Relaxed structures from a DFT study of In on Al's site in YAl3N4 (Cm)

They can include metastable forms and reference structures, such as a clean host or a free molecule. Learned potentials proposed many of the starting structures, and made any amorphous part.

A periodic cell (Al26InN36Y9, charge -3, net moment 1 μB), relaxed in DD-RSH-CAM:
72
Lattice="0 -9.8123 0 9.1326 0 5.0285 -8.6343 -4.9061 5.0669" pbc="T T T"
N 0.158 -1.654 1.134
N 0.17 -8.104 1.239
N 0.182 -5.021 1.224
Al 2.02 -8.208 1.836
Al 2.042 -4.858 1.801
Al 1.921 -1.664 1.842
Al -1.455 -1.633 2.148
Al -1.514 -8.201 2.169
Al -1.521 -4.9 2.16
N -1.475 -9.822 3.047
Al 0.458 -6.493 3.039
N -1.357 -6.54 3.106
N -1.321 -3.279 3.059
N 4.577 -8.2 3.46
N 1.326 -4.924 3.548
N 4.542 -4.904 3.471
N 4.594 -1.633 3.465
N 1.459 -7.924 3.57
N 1.425 -1.838 3.601
Al 0.392 -3.34 3.764
N -4.448 -9.813 4.015
N -4.362 -6.545 4.042
N -4.383 -3.289 4.027
N 6.956 -9.821 4.215
N 6.892 -6.551 4.193
N 6.926 -3.277 4.202
In 0.376 -9.766 4.305
Al -5.29 -11.467 4.532
Al -5.293 -8.165 4.525
Al -5.281 -4.923 4.546
Al 6.112 -8.19 4.578
Al 6.097 -4.911 4.577
Al 6.13 -1.643 4.586
Y 2.955 -4.938 5.032
Y 3.054 -11.463 5.072
Y -2.504 -9.826 5.058
Y 3.034 -8.186 5.073
Y -2.37 -6.557 5.078
Y -2.384 -3.277 5.062
N -5.655 -11.44 6.432
N 3.28 -9.825 6.427
N -5.665 -8.168 6.418
N 3.256 -6.541 6.421
N 3.253 -3.316 6.396
N -2.513 -11.453 6.456
N -2.506 -8.199 6.46
N 5.818 -8.168 6.492
N -5.699 -4.932 6.458
N -2.503 -4.912 6.453
N 5.833 -4.914 6.502
N 5.829 -1.664 6.493
Al 4.98 -3.285 7.148
Al 5.017 -9.828 7.16
Al 4.982 -6.54 7.156
Al -0.972 -11.438 7.503
Al -0.952 -8.211 7.509
N 0.054 -6.553 7.46
Al -4.029 -4.922 7.541
Al -0.952 -4.906 7.514
N 0.07 -13.08 7.631
Al -4.029 -11.462 7.558
Al -4.029 -8.167 7.552
Al 1.966 -13.107 7.735
Al 1.938 -6.548 7.737
N 0.085 -9.83 7.782
Al 1.986 -9.821 7.757
N 2.295 -11.48 8.626
N 2.267 -8.164 8.648
N 2.273 -4.924 8.654
Y 0.456 -11.472 9.8
Y 0.462 -8.249 9.893
Y 0.487 -4.87 9.929

A periodic cell (Al26InN36Y9, charge +1, net moment 1 μB), relaxed in DD-RSH-CAM:
72
Lattice="0 -9.8123 0 9.1326 0 5.0285 -8.6343 -4.9061 5.0669" pbc="T T T"
Y 0.022 -9.815 0.032
N 0.129 -4.911 1.313
N 0.134 -8.165 1.377
N 0.137 -1.657 1.366
Al 1.891 -8.132 2.069
Al 1.838 -4.906 2.06
Al 1.889 -1.68 2.065
Al -1.422 -8.065 2.349
Al -1.415 -1.749 2.345
Al -1.341 -4.907 2.44
N -1.261 -9.812 3.188
N 4.738 -8.168 3.383
N -1.238 -6.544 3.439
N 4.711 -4.907 3.44
N -1.236 -3.27 3.438
N 4.739 -1.645 3.384
N 1.431 -7.99 3.917
N 1.258 -4.903 3.924
N 1.428 -1.815 3.914
N -4.57 -9.811 3.963
N -4.62 -6.527 3.976
N -4.619 -3.28 3.975
Al 6.333 -8.176 4.415
Al 0.4 -6.503 4.449
Al 0.399 -3.305 4.448
Al 6.334 -1.633 4.417
Al -5.49 -11.448 4.478
Al -5.489 -8.174 4.478
Al -5.526 -4.904 4.476
Al 6.318 -4.905 4.47
In 0.533 -9.809 4.554
Y -2.618 -9.812 4.99
Y 3.176 -4.908 5.014
Y 3.312 -1.669 5.049
Y -2.706 -13.084 5.07
Y 3.314 -8.145 5.052
Y -2.707 -6.54 5.071
N -2.56 -11.397 6.364
N 3.329 -9.815 6.368
N -2.562 -8.229 6.364
N 3.349 -6.51 6.388
N -2.55 -4.906 6.397
N 3.349 -3.304 6.386
N -5.808 -11.429 6.492
N -5.807 -8.195 6.494
N 5.974 -8.153 6.463
N 0.095 -6.548 6.516
N -5.835 -4.905 6.526
N 6.028 -4.905 6.508
N 0.096 -3.261 6.516
N 5.977 -1.657 6.465
N 0.086 -9.811 6.714
Al 5.038 -9.812 7.111
Al 5.037 -6.504 7.135
Al -0.849 -4.904 7.146
Al 5.037 -3.306 7.134
Al -0.88 -11.456 7.178
Al -0.881 -8.167 7.178
Al -4.036 -11.424 7.489
Al 1.912 -9.813 7.544
Al -4.036 -8.203 7.489
Al 1.883 -6.54 7.501
Al -4.039 -4.907 7.493
Al 1.884 -3.274 7.5
N 2.037 -11.454 8.497
N 2.038 -8.172 8.497
N 1.982 -4.906 8.502
N -1.418 -11.45 9.028
N -1.421 -8.171 9.028
N -1.396 -4.904 9.022
Y 0.528 -11.456 10.074
Y 0.526 -8.179 10.07

A periodic cell (Al26InN36Y9, charge +2), relaxed in DD-RSH-CAM:
72
Lattice="0 -9.8123 0 9.1326 0 5.0285 -8.6343 -4.9061 5.0669" pbc="T T T"
N 0.153 -8.163 1.343
N 0.156 -4.911 1.3
N 0.155 -1.653 1.339
Al 1.867 -8.157 2.071
Al 1.841 -4.906 2.071
Al 1.867 -1.656 2.068
Al -1.388 -8.125 2.358
Al -1.327 -4.911 2.409
Al -1.384 -1.694 2.356
N -1.513 -9.817 3.247
N 4.722 -8.174 3.401
N -1.208 -6.536 3.408
N 4.719 -4.906 3.415
N -1.206 -3.286 3.406
N 4.73 -1.639 3.397
N -4.779 -9.81 3.922
N 1.378 -8.029 3.92
N 1.301 -4.904 3.937
N 1.38 -1.781 3.919
N -4.568 -6.514 3.988
N -4.566 -3.296 3.988
In 0.328 -9.813 4.404
Al 6.326 -8.18 4.441
Al 0.413 -6.499 4.431
Al 0.414 -3.311 4.431
Al 6.33 -1.631 4.439
Al -5.495 -4.905 4.487
Al 6.324 -4.904 4.455
Al -5.489 -11.57 4.585
Al -5.491 -8.051 4.587
Y -2.823 -9.806 5.005
Y -2.64 -6.521 5.042
Y 3.221 -4.908 5.036
Y -2.636 -3.277 5.042
Y 3.263 -8.173 5.058
Y -8.603 -4.908 5.078
Y 3.268 -1.643 5.051
N -2.604 -11.426 6.377
N 3.511 -9.818 6.353
N -2.603 -8.185 6.375
N 6.027 -8.132 6.438
N 3.363 -6.532 6.388
N -2.551 -4.899 6.39
N 3.365 -3.281 6.384
N 6.031 -1.683 6.436
N -5.795 -11.451 6.53
N -0.461 -9.81 6.509
N -5.795 -8.177 6.533
N 0.086 -6.553 6.528
N -5.824 -4.905 6.525
N 6.03 -4.908 6.483
N 0.085 -3.255 6.527
Al 5.242 -9.815 7.04
Al 5.066 -6.521 7.119
Al 5.067 -3.292 7.117
Al -0.939 -11.539 7.196
Al -0.941 -8.081 7.194
Al -0.857 -4.903 7.162
Al -4.077 -11.444 7.532
Al -4.075 -8.181 7.528
Al 1.904 -6.538 7.506
Al -4.049 -4.905 7.484
Al 1.906 -3.276 7.501
Al 2.678 -9.814 7.93
N 2.09 -11.482 8.528
N 2.091 -8.146 8.531
N 2.021 -4.906 8.493
N -1.434 -11.46 9.015
N -1.434 -8.163 9.013
N -1.405 -4.903 9.02
Y 0.52 -11.448 10.056
Y 0.518 -8.183 10.057
